Relaxed structures from a DFT study of SiF4 adsorbed on amorphous SiO2 with 4.1 OH per nm²

They can include metastable forms and reference structures, such as a clean host or a free molecule. Learned potentials proposed many of the starting structures, and made any amorphous part.

A slab (F4H12O60Si30), relaxed in r2SCAN+rVV10 with the first 34 atoms held:
106
Lattice="12.0481 0 0 -0.1842 12.0409 0 0 0 28" pbc="T T F"
H 6.495 8.504 5
H 1.397 2.37 5.221
H 5.891 4.253 5.189
H 11.44 11.547 5.236
O 0.269 11.591 5.618
O 0.771 2.226 5.933
O 8.161 3.645 6.092
H 10.633 4.226 6.212
Si 6.606 3.958 6.436
Si 6.571 8.685 6.449
Si 0.771 0.764 6.654
O 7.192 10.182 6.744
H 2.94 4.14 6.884
Si 9.444 3.98 7.027
O 5.941 2.668 7.147
O 7.549 7.546 7.092
O 5.076 8.57 7.086
O 2.237 0.405 7.21
O 6.488 5.182 7.481
O 9.145 0.083 7.704
O 11.695 0.874 7.784
O 9.067 5.368 7.81
O 3.884 10.753 7.875
O 9.703 2.679 7.951
Si 7.654 6.183 7.968
Si 7.948 10.878 8
Si 3.326 0.06 8.346
Si 10.2 1.178 8.301
Si 4.285 9.267 8.312
O 8.806 9.659 8.647
O 2.967 8.441 8.835
O 6.863 11.426 9.101
O 5.329 9.28 9.562
O 2.308 11.819 9.685
Si 3.016 4.294 8.33
O 3.009 5.891 8.454
O 4.471 1.165 8.66
Si 5.368 2.515 8.671
O 4.386 3.748 8.987
O 1.809 3.594 9.161
O 7.321 6.422 9.533
Si 2.854 7.018 9.568
O 6.529 2.621 9.814
O 10.353 1.097 9.902
Si 9.201 9.474 10.212
O 1.413 6.783 10.281
O 10.686 10.002 10.491
O 11.73 3.279 10.556
O 4.141 7.025 10.567
Si 1.299 3.309 10.674
O 9.006 7.961 10.713
Si 7.107 11.486 10.705
O 9.041 3.176 10.785
Si 10.453 2.362 10.918
Si 4.965 8.396 10.909
O 7.962 0.857 11.039
Si 7.606 2.431 11.018
Si 7.662 7.081 10.961
Si 2.019 0.279 11.145
O 8.184 10.36 11.103
O 1.948 1.912 11.22
O 0.348 11.771 11.387
O 6.412 7.991 11.493
O 1.696 4.569 11.653
Si 1.187 6.119 11.747
O 5.867 11.303 11.727
Si 11.429 10.566 11.81
O 3.967 9.242 11.852
O 7.965 6.037 12.15
O 2.789 11.626 12.261
O 10.731 1.822 12.406
O 11.725 6.145 12.356
O 0.213 9.289 12.353
O 7.13 2.747 12.532
O 1.977 7.175 12.717
O 10.368 11.21 12.88
Si 3.376 10.273 12.954
F 4.905 5.611 13.138
Si 1.173 8.456 13.363
Si 5.96 11.25 13.379
Si 10.312 0.69 13.472
H 8.011 10.363 13.462
Si 8.26 6.409 13.714
O 8.757 0.933 13.817
Si 11.213 6.6 13.85
O 9.71 7.16 13.773
O 7.138 10.225 13.85
Si 7.386 1.834 13.882
O 2.263 9.522 13.87
O 4.579 10.656 13.941
O 6.24 0.7 13.951
H 7.008 8.255 14.14
O 7.098 7.314 14.36
O 0.163 7.757 14.43
O 8.383 5.045 14.588
Si 4.382 5.933 14.572
O 11.274 0.931 14.751
F 2.974 5.259 14.751
O 11.146 5.313 14.849
F 4.21 7.47 14.776
H 9.284 4.871 14.904
H 11.931 4.784 15.016
H 7.518 3.669 15.095
O 7.288 2.727 15.199
H 11.218 0.332 15.496
F 5.333 5.324 15.645

A slab (F4H12O60Si30), relaxed in r2SCAN+rVV10 with the first 34 atoms held:
106
Lattice="12.0481 0 0 -0.1842 12.0409 0 0 0 28" pbc="T T F"
H 6.495 8.504 5
H 1.397 2.37 5.221
H 5.891 4.253 5.189
H 11.44 11.547 5.236
O 0.269 11.591 5.618
O 0.771 2.226 5.933
O 8.161 3.645 6.092
H 10.633 4.226 6.212
Si 6.606 3.958 6.436
Si 6.571 8.685 6.449
Si 0.771 0.764 6.654
O 7.192 10.182 6.744
H 2.94 4.14 6.884
Si 9.444 3.98 7.027
O 5.941 2.668 7.147
O 7.549 7.546 7.092
O 5.076 8.57 7.086
O 2.237 0.405 7.21
O 6.488 5.182 7.481
O 9.145 0.083 7.704
O 11.695 0.874 7.784
O 9.067 5.368 7.81
O 3.884 10.753 7.875
O 9.703 2.679 7.951
Si 7.654 6.183 7.968
Si 7.948 10.878 8
Si 3.326 0.06 8.346
Si 10.2 1.178 8.301
Si 4.285 9.267 8.312
O 8.806 9.659 8.647
O 2.967 8.441 8.835
O 6.863 11.426 9.101
O 5.329 9.28 9.562
O 2.308 11.819 9.685
Si 3.018 4.293 8.328
O 3.012 5.889 8.454
O 4.469 1.165 8.661
Si 5.368 2.514 8.669
O 4.387 3.747 8.988
O 1.811 3.584 9.152
O 7.325 6.42 9.536
Si 2.854 7.017 9.568
O 6.533 2.619 9.804
O 10.351 1.093 9.902
Si 9.196 9.474 10.216
O 1.411 6.778 10.273
O 11.729 3.273 10.547
O 10.679 10.006 10.507
O 4.139 7.023 10.57
Si 1.296 3.307 10.662
O 9.006 7.96 10.713
Si 7.106 11.489 10.706
O 9.041 3.177 10.776
Si 10.45 2.36 10.915
Si 4.966 8.395 10.909
O 7.96 0.86 11.044
Si 7.606 2.434 11.01
Si 7.662 7.08 10.966
Si 2.014 0.276 11.143
O 8.177 10.36 11.103
O 1.943 1.913 11.23
O 0.343 11.777 11.393
O 6.411 7.992 11.49
O 1.696 4.565 11.643
Si 1.183 6.118 11.741
O 5.862 11.313 11.726
O 3.969 9.246 11.848
Si 11.417 10.578 11.825
O 7.952 6.045 12.166
O 11.722 6.135 12.346
O 2.783 11.621 12.259
O 10.726 1.826 12.405
O 0.208 9.311 12.379
O 7.117 2.77 12.513
O 1.969 7.176 12.707
O 10.368 11.242 12.894
Si 3.376 10.27 12.951
F 3.843 2.946 13.41
Si 1.17 8.45 13.368
Si 5.955 11.277 13.378
Si 10.289 0.716 13.497
H 8.03 10.44 13.558
Si 8.253 6.438 13.728
O 8.741 0.992 13.834
Si 11.21 6.588 13.843
O 9.717 7.165 13.762
O 6.213 0.734 13.937
Si 7.357 1.875 13.876
O 2.277 9.504 13.874
O 7.134 10.268 13.87
O 4.574 10.672 13.937
H 7.041 8.309 14.148
F 2.053 1.413 14.419
O 7.122 7.371 14.373
O 0.166 7.739 14.428
Si 2.861 2.746 14.596
F 1.813 3.918 14.627
O 8.37 5.076 14.611
O 11.137 5.294 14.83
H 0.009 0.69 14.877
O 11.125 0.918 14.864
H 11.907 4.729 14.942
H 9.272 4.897 14.924
H 7.499 3.711 15.082
O 7.208 2.783 15.176
F 3.618 2.714 15.95

A slab (F4H12O60Si30), relaxed in r2SCAN+rVV10 with the first 34 atoms held:
106
Lattice="12.0481 0 0 -0.1842 12.0409 0 0 0 28" pbc="T T F"
H 6.495 8.504 5
H 1.397 2.37 5.221
H 5.891 4.253 5.189
H 11.44 11.547 5.236
O 0.269 11.591 5.618
O 0.771 2.226 5.933
O 8.161 3.645 6.092
H 10.633 4.226 6.212
Si 6.606 3.958 6.436
Si 6.571 8.685 6.449
Si 0.771 0.764 6.654
O 7.192 10.182 6.744
H 2.94 4.14 6.884
Si 9.444 3.98 7.027
O 5.941 2.668 7.147
O 7.549 7.546 7.092
O 5.076 8.57 7.086
O 2.237 0.405 7.21
O 6.488 5.182 7.481
O 9.145 0.083 7.704
O 11.695 0.874 7.784
O 9.067 5.368 7.81
O 3.884 10.753 7.875
O 9.703 2.679 7.951
Si 7.654 6.183 7.968
Si 7.948 10.878 8
Si 3.326 0.06 8.346
Si 10.2 1.178 8.301
Si 4.285 9.267 8.312
O 8.806 9.659 8.647
O 2.967 8.441 8.835
O 6.863 11.426 9.101
O 5.329 9.28 9.562
O 2.308 11.819 9.685
Si 3.018 4.295 8.327
O 3.022 5.892 8.446
O 4.472 1.164 8.659
Si 5.367 2.514 8.669
O 4.384 3.745 8.99
O 1.806 3.599 9.151
O 7.322 6.42 9.536
Si 2.857 7.016 9.562
O 6.53 2.621 9.808
O 10.352 1.101 9.903
Si 9.195 9.472 10.215
O 1.409 6.77 10.26
O 11.728 3.288 10.549
O 10.679 9.999 10.502
O 4.138 7.024 10.567
Si 1.297 3.309 10.662
O 9 7.959 10.717
Si 7.105 11.489 10.705
O 9.038 3.181 10.784
Si 10.453 2.37 10.915
Si 4.961 8.396 10.909
O 7.962 0.86 11.041
Si 7.605 2.433 11.013
Si 7.655 7.079 10.967
Si 2.011 0.279 11.143
O 8.177 10.36 11.104
O 1.943 1.913 11.209
O 0.336 11.78 11.377
O 6.406 7.992 11.493
O 1.708 4.567 11.644
Si 1.185 6.12 11.732
O 5.861 11.315 11.723
O 3.963 9.251 11.845
Si 11.42 10.578 11.816
O 7.947 6.04 12.164
O 11.724 6.133 12.338
O 2.768 11.62 12.267
O 10.735 1.836 12.404
O 0.214 9.314 12.372
O 7.113 2.756 12.522
O 1.968 7.183 12.692
O 10.359 11.23 12.881
Si 3.371 10.273 12.953
F 4.329 5.288 13.15
Si 1.172 8.452 13.361
H 8.007 10.371 13.444
Si 5.955 11.262 13.375
Si 10.307 0.71 13.473
F 3.728 2.85 13.613
Si 8.255 6.425 13.727
O 8.754 0.964 13.819
Si 11.216 6.583 13.837
O 9.719 7.151 13.761
O 7.139 10.244 13.845
O 6.234 0.71 13.949
Si 7.373 1.849 13.876
O 2.28 9.497 13.879
O 4.576 10.662 13.936
H 7.024 8.285 14.143
Si 3.72 4.299 14.187
O 7.125 7.352 14.384
O 0.166 7.74 14.42
F 2.235 4.708 14.513
O 8.377 5.061 14.606
O 11.269 0.953 14.752
O 11.153 5.29 14.828
H 9.281 4.88 14.908
H 11.94 4.755 14.961
H 7.526 3.687 15.084
O 7.25 2.755 15.181
H 11.178 0.388 15.521
F 4.529 4.362 15.514

A slab (F4H12O60Si30), relaxed in r2SCAN+rVV10 with the first 34 atoms held:
106
Lattice="12.0481 0 0 -0.1842 12.0409 0 0 0 28" pbc="T T F"
H 6.495 8.504 5
H 1.397 2.37 5.221
H 5.891 4.253 5.189
H 11.44 11.547 5.236
O 0.269 11.591 5.618
O 0.771 2.226 5.933
O 8.161 3.645 6.092
H 10.633 4.226 6.212
Si 6.606 3.958 6.436
Si 6.571 8.685 6.449
Si 0.771 0.764 6.654
O 7.192 10.182 6.744
H 2.94 4.14 6.884
Si 9.444 3.98 7.027
O 5.941 2.668 7.147
O 7.549 7.546 7.092
O 5.076 8.57 7.086
O 2.237 0.405 7.21
O 6.488 5.182 7.481
O 9.145 0.083 7.704
O 11.695 0.874 7.784
O 9.067 5.368 7.81
O 3.884 10.753 7.875
O 9.703 2.679 7.951
Si 7.654 6.183 7.968
Si 7.948 10.878 8
Si 3.326 0.06 8.346
Si 10.2 1.178 8.301
Si 4.285 9.267 8.312
O 8.806 9.659 8.647
O 2.967 8.441 8.835
O 6.863 11.426 9.101
O 5.329 9.28 9.562
O 2.308 11.819 9.685
Si 3.017 4.288 8.329
O 3.001 5.885 8.458
O 4.469 1.166 8.66
Si 5.367 2.515 8.669
O 4.389 3.75 8.987
O 1.815 3.567 9.149
O 7.324 6.418 9.536
Si 2.852 7.018 9.567
O 6.532 2.62 9.806
O 10.353 1.095 9.902
Si 9.196 9.473 10.216
O 1.407 6.788 10.272
O 11.733 3.275 10.548
O 10.68 9.998 10.509
O 4.138 7.022 10.567
Si 1.301 3.301 10.664
O 9.003 7.959 10.715
Si 7.106 11.491 10.704
O 9.042 3.181 10.772
Si 10.452 2.365 10.912
Si 4.964 8.394 10.908
O 7.965 0.861 11.038
Si 7.609 2.435 11.009
Si 7.66 7.078 10.966
Si 2.011 0.271 11.145
O 8.176 10.36 11.104
O 1.942 1.908 11.238
O 0.337 11.772 11.386
O 6.41 7.991 11.49
O 1.704 4.568 11.628
Si 1.184 6.116 11.735
O 5.862 11.32 11.723
Si 11.421 10.569 11.826
O 3.971 9.242 11.854
O 7.95 6.044 12.167
O 11.722 6.127 12.338
O 2.776 11.606 12.254
O 10.722 1.835 12.405
O 0.212 9.304 12.383
O 7.13 2.762 12.518
O 1.969 7.166 12.708
O 10.361 11.226 12.892
Si 3.372 10.264 12.957
F 3.888 3.079 13.414
Si 1.172 8.44 13.371
Si 5.95 11.276 13.375
Si 10.298 0.708 13.475
H 8.011 10.408 13.472
Si 8.253 6.438 13.729
O 8.741 0.952 13.817
Si 11.211 6.572 13.837
O 9.72 7.158 13.765
O 6.213 0.731 13.943
Si 7.371 1.857 13.873
O 2.28 9.489 13.881
O 7.137 10.268 13.855
O 4.573 10.67 13.939
H 7.035 8.309 14.139
O 7.127 7.374 14.376
O 0.163 7.726 14.427
F 1.667 3.697 14.509
F 2.475 1.29 14.579
Si 2.941 2.776 14.611
O 8.366 5.078 14.616
O 11.257 0.966 14.754
H 11.873 4.649 14.846
O 11.138 5.27 14.814
H 9.275 4.889 14.903
H 7.527 3.692 15.084
O 7.26 2.757 15.183
H 11.238 0.351 15.488
F 3.651 3.086 15.959
